Relaxed structures from a DFT study of a free-standing 0.4 nm thick (110) film of NiAl (Pm-3m); 2 atomic layers

They can include metastable forms, forms that only their symmetry keeps from distorting, and reference structures, such as a clean host or a free molecule. Many lattices were held, and may come from another functional.

A film (2 Al and 2 Ni atoms), relaxed in PBEsol:
4
Lattice="2.8616 0 0 0 4.0469 0 0 0 17" pbc="T T F"
Al 1.431 0 7.435
Ni 0 2.023 7.575
Ni 0 0 9.425
Al 1.431 2.023 9.565

A film (2 Al and 2 Ni atoms), relaxed in r2SCAN:
4
Lattice="2.8616 0 0 0 4.0469 0 0 0 17" pbc="T T F"
Al 1.431 0 7.435
Ni 0 2.023 7.575
Ni 0 0 9.425
Al 1.431 2.023 9.565
